Relaxed structures: P4/nmm SnO(001) on Fm-3m MgO(100)

5 cells of SnO(001) on 8 of MgO(100), with [2-10] along [001]; the film is strained by −1.4% and −1.4% in the plane and +1.1% along its normal. The learned potential PET-MAD placed the film on the substrate, for up to three pairs of terminations. DFT then relaxed up to 6 Å on each side of the interface, with the rest of the substrate held and the rest of the film rigid, and the same atoms of each slab alone.

The strained slab of P4/nmm SnO(001) alone (50 O and 50 Sn atoms), relaxed in r2SCAN+rVV10:
100
Lattice="5.9181 5.9181 0 -5.9181 5.9181 0 0 0 35.84" pbc="T T F"
Sn 0.657 3.153 7.03
Sn -2.894 4.336 7.03
Sn 5.392 5.52 7.03
Sn 1.841 6.703 7.03
Sn -1.71 7.888 7.03
O 0.066 1.377 8.205
O 2.432 2.56 8.205
O -1.119 3.744 8.205
O -4.669 4.928 8.205
O 1.25 4.928 8.205
O -2.301 6.112 8.205
O 3.616 6.111 8.205
O 0.065 7.295 8.205
O 2.433 8.478 8.204
O -1.118 9.662 8.204
Sn -1.71 1.968 9.374
Sn 3.025 4.335 9.375
Sn -0.526 5.519 9.375
Sn -4.077 6.703 9.375
Sn 0.658 9.07 9.375
Sn 0.662 3.147 11.928
Sn -2.889 4.331 11.928
Sn 5.396 5.515 11.928
Sn 1.845 6.698 11.928
Sn -1.706 7.882 11.928
O 0.07 1.371 13.097
O 2.438 2.556 13.098
O -1.113 3.739 13.098
O -4.664 4.923 13.098
O 1.254 4.922 13.097
O -2.297 6.106 13.097
O 3.621 6.107 13.098
O 0.07 7.29 13.098
O 2.438 8.473 13.097
O -1.113 9.656 13.097
Sn -1.705 1.964 14.267
Sn 3.03 4.331 14.267
Sn -0.521 5.514 14.267
Sn -4.072 6.698 14.267
Sn 0.663 9.065 14.267
Sn 0.662 3.147 16.751
Sn -2.889 4.331 16.751
Sn 5.396 5.515 16.751
Sn 1.845 6.698 16.751
Sn -1.706 7.882 16.751
O 0.07 1.371 17.919
O 2.438 2.556 17.921
O -1.113 3.739 17.921
O -4.664 4.923 17.921
O 1.254 4.922 17.919
O -2.297 6.106 17.919
O 3.621 6.107 17.921
O 0.07 7.29 17.921
O 2.438 8.473 17.919
O -1.113 9.656 17.919
Sn -1.705 1.964 19.09
Sn 3.03 4.331 19.09
Sn -0.521 5.514 19.09
Sn -4.072 6.698 19.09
Sn 0.663 9.065 19.09
Sn 0.662 3.147 21.573
Sn -2.889 4.331 21.573
Sn 5.396 5.515 21.573
Sn 1.845 6.698 21.573
Sn -1.706 7.882 21.573
O 0.07 1.371 22.742
O 2.438 2.556 22.743
O -1.113 3.739 22.743
O -4.664 4.923 22.743
O 1.254 4.922 22.742
O -2.297 6.106 22.742
O 3.621 6.107 22.743
O 0.07 7.29 22.743
O 2.438 8.473 22.742
O -1.113 9.656 22.742
Sn -1.705 1.964 23.912
Sn 3.03 4.331 23.912
Sn -0.521 5.514 23.912
Sn -4.072 6.698 23.912
Sn 0.663 9.065 23.912
Sn 0.656 3.156 26.493
Sn -2.895 4.339 26.493
Sn 5.391 5.523 26.493
Sn 1.84 6.707 26.493
Sn -1.711 7.89 26.493
O 0.063 1.38 27.661
O 2.431 2.563 27.664
O -1.12 3.747 27.664
O -4.671 4.931 27.664
O 1.247 4.931 27.661
O -2.304 6.115 27.661
O 3.615 6.114 27.664
O 0.064 7.298 27.664
O 2.43 8.482 27.661
O -1.121 9.665 27.661
Sn -1.712 1.972 28.844
Sn 3.023 4.339 28.844
Sn -0.528 5.522 28.844
Sn -4.079 6.706 28.844
Sn 0.656 9.073 28.844
